Relaxed crystal structures

Mg2Au (Pnma), relaxed in PBE:
{"group": "Pnma", "cell": {"a": 6.105, "b": 4.528, "c": 8.452}, "sites": [["Mg", "4c", 0.0374, 0.25, 0.2025], ["Mg", "4c", 0.1747, 0.25, 0.5627], ["Au", "4c", 0.2258, 0.25, 0.8858]]}

MgAuIn (P-62m), relaxed in PBE:
{"group": "P-62m", "cell": {"a": 7.816, "c": 3.554}, "sites": [["Mg", "3g", 0.6167, 0, 0.5], ["In", "3f", 0.2839, 0, 0], ["Au", "2c", "1/3", "2/3", 0], ["Au", "1b", 0, 0, 0.5]]}

Mg2AuIn2 (I4/mmm), relaxed in PBE:
{"group": "I4/mmm", "cell": {"a": 3.283, "c": 20.776}, "sites": [["Au", "2a", 0, 0, 0], ["Mg", "4e", 0, 0, 0.4212], ["In", "4e", 0, 0, 0.1894]]}

Mg2AuIn2 (Cmmm), relaxed in PBE:
{"group": "Cmmm", "cell": {"a": 3.341, "b": 20.853, "c": 3.213}, "sites": [["Mg", "4i", 0, 0.0789, 0], ["Au", "2c", 0.5, 0, 0.5], ["In", "4j", 0, 0.3148, 0.5]]}

Mg3Au2In4 (I4/mmm), relaxed in PBE:
{"group": "I4/mmm", "cell": {"a": 3.31, "c": 37}, "sites": [["Mg", "2a", 0, 0, 0], ["Au", "4e", 0, 0, 0.4553], ["Mg", "4e", 0, 0, 0.0879], ["In", "4e", 0, 0, 0.3515], ["In", "4e", 0, 0, 0.2153]]}

CaMgAu (Pnma), relaxed in PBE:
{"group": "Pnma", "cell": {"a": 7.435, "b": 4.459, "c": 8.701}, "sites": [["Ca", "4c", 0.0335, 0.25, 0.6751], ["Mg", "4c", 0.1396, 0.25, 0.061], ["Au", "4c", 0.2668, 0.25, 0.3739]]}

Mg3Au2In3 (P4/mmm), relaxed in PBE:
{"group": "P4/mmm", "cell": {"a": 3.297, "c": 16.108}, "sites": [["Mg", "1a", 0, 0, 0], ["Au", "2h", 0.5, 0.5, 0.1033], ["Mg", "2g", 0, 0, 0.2032], ["In", "2h", 0.5, 0.5, 0.3432], ["In", "1b", 0, 0, 0.5]]}

Mg3Au2In2 (I4/mmm), relaxed in PBE:
{"group": "I4/mmm", "cell": {"a": 3.301, "c": 27.177}, "sites": [["Mg", "2a", 0, 0, 0], ["Au", "4e", 0, 0, 0.4391], ["Mg", "4e", 0, 0, 0.1201], ["In", "4e", 0, 0, 0.2958]]}

Mg3Au2Ga4 (I4/mmm), relaxed in PBE:
{"group": "I4/mmm", "cell": {"a": 3.319, "c": 30.739}, "sites": [["Mg", "2a", 0, 0, 0], ["Au", "4e", 0, 0, 0.4462], ["Mg", "4e", 0, 0, 0.106], ["Ga", "4e", 0, 0, 0.3322], ["Ga", "4e", 0, 0, 0.2214]]}

Mg3Au2In3Ga (I4mm), relaxed in PBE:
{"group": "I4mm", "cell": {"a": 3.319, "c": 35.265}, "sites": [["Mg", "2a", 0, 0, 0], ["Au", "2a", 0, 0, 0.5466], ["Mg", "2a", 0, 0, 0.0923], ["Ga", "2a", 0, 0, 0.6452], ["In", "2a", 0, 0, 0.2036], ["In", "2a", 0, 0, 0.7761], ["In", "2a", 0, 0, 0.3453], ["Mg", "2a", 0, 0, 0.9081], ["Au", "2a", 0, 0, 0.4533]]}
